Relaxed structures from a DFT study of these cases:
- perovskite SrTiO3 with 4 Ba for Sr in 8 formula units; one quasi-random cell, stress-free
- perovskite BaTiO3; stress-free

They can include metastable forms, forms that only their symmetry keeps from distorting, and reference structures, such as a clean host or a free molecule. Many lattices were held, and may come from another functional. Learned potentials proposed many of the starting structures, and made any amorphous part.

A crystal, started in the perovskite structure (BaSrTi2O6), relaxed in PBEsol with the lattice free:
{"group": "Cc", "cell": {"a": 11.144, "b": 11.129, "c": 7.897, "beta": 90.15}, "sites": [["Ba", "4a", 0.2477, 0.2499, 0.5015], ["Ba", "4a", 0.4975, 0.0001, 0.5018], ["O", "4a", 0.0002, 0.2456, 0.4948], ["O", "4a", 0.0044, 0.2464, 0.9947], ["O", "4a", 0.1253, 0.1226, 0.7466], ["O", "4a", 0.1268, 0.1241, 0.2431], ["O", "4a", 0.1297, 0.3743, 0.2446], ["O", "4a", 0.13, 0.3739, 0.7488], ["O", "4a", 0.2484, 0.0019, 0.9947], ["O", "4a", 0.2562, 0.4977, 0.9948], ["O", "4a", 0.3759, 0.1279, 0.7483], ["O", "4a", 0.3762, 0.1278, 0.2446], ["O", "4a", 0.3791, 0.3764, 0.2449], ["O", "4a", 0.3806, 0.3779, 0.7453], ["Sr", "4a", 0.245, 0.2495, 0.0054], ["Sr", "4a", 0.4957, 0.4999, 0.5049], ["Ti", "4a", 0.2415, 0.0003, 0.7562], ["Ti", "4a", 0.246, 0.4996, 0.7568], ["Ti", "4a", 0.4935, 0.2525, 0.7568], ["Ti", "4a", 0.4939, 0.2525, 0.2561]]}

A crystal, started in the perovskite structure (BaSrTi2O6), relaxed in r2SCAN+rVV10 with the lattice free:
{"group": "Cc", "cell": {"a": 11.171, "b": 11.156, "c": 7.914, "beta": 90.14}, "sites": [["Ba", "4a", 0.2479, 0.2499, 0.5013], ["Ba", "4a", 0.4977, 0.0001, 0.5016], ["O", "4a", 0.0042, 0.246, 0.9945], ["O", "4a", 0.1251, 0.1223, 0.7472], ["O", "4a", 0.1264, 0.1236, 0.2435], ["O", "4a", 0.13, 0.3743, 0.2446], ["O", "4a", 0.1301, 0.374, 0.7494], ["O", "4a", 0.2478, 0.002, 0.9946], ["O", "4a", 0.2563, 0.4976, 0.9947], ["O", "4a", 0.3758, 0.1283, 0.749], ["O", "4a", 0.3759, 0.1283, 0.2447], ["O", "4a", 0.3794, 0.3765, 0.245], ["O", "4a", 0.3805, 0.3777, 0.746], ["O", "4a", 0.4999, 0.2547, 0.9947], ["Sr", "4a", 0.2456, 0.2496, 0.0045], ["Sr", "4a", 0.4962, 0.4999, 0.504], ["Ti", "4a", 0.2413, 0.0003, 0.7561], ["Ti", "4a", 0.2462, 0.4996, 0.7568], ["Ti", "4a", 0.4935, 0.2528, 0.7567], ["Ti", "4a", 0.4938, 0.2528, 0.256]]}

A crystal, started in the perovskite structure (BaSrTi2O6), relaxed in LDA with the lattice free:
{"group": "Cc", "cell": {"a": 11.027, "b": 11.023, "c": 7.815, "beta": 90.06}, "sites": [["Ba", "4a", 0.2486, 0.2499, 0.5009], ["Ba", "4a", 0.4984, 0, 0.501], ["O", "4a", 0.0034, 0.2462, 0.9963], ["O", "4a", 0.1239, 0.1226, 0.7476], ["O", "4a", 0.1253, 0.124, 0.2443], ["O", "4a", 0.1283, 0.3736, 0.2451], ["O", "4a", 0.1286, 0.3733, 0.7495], ["O", "4a", 0.2472, 0.002, 0.9963], ["O", "4a", 0.2553, 0.4976, 0.9963], ["O", "4a", 0.3744, 0.1275, 0.7493], ["O", "4a", 0.3747, 0.1273, 0.2451], ["O", "4a", 0.3779, 0.3766, 0.2456], ["O", "4a", 0.3792, 0.378, 0.7465], ["O", "4a", 0.4991, 0.2543, 0.9964], ["Sr", "4a", 0.2469, 0.2497, 0.0038], ["Sr", "4a", 0.4974, 0.4999, 0.5034], ["Ti", "4a", 0.244, 0.0002, 0.7542], ["Ti", "4a", 0.2485, 0.4997, 0.7546], ["Ti", "4a", 0.4961, 0.2524, 0.7546], ["Ti", "4a", 0.4963, 0.2524, 0.2542]]}
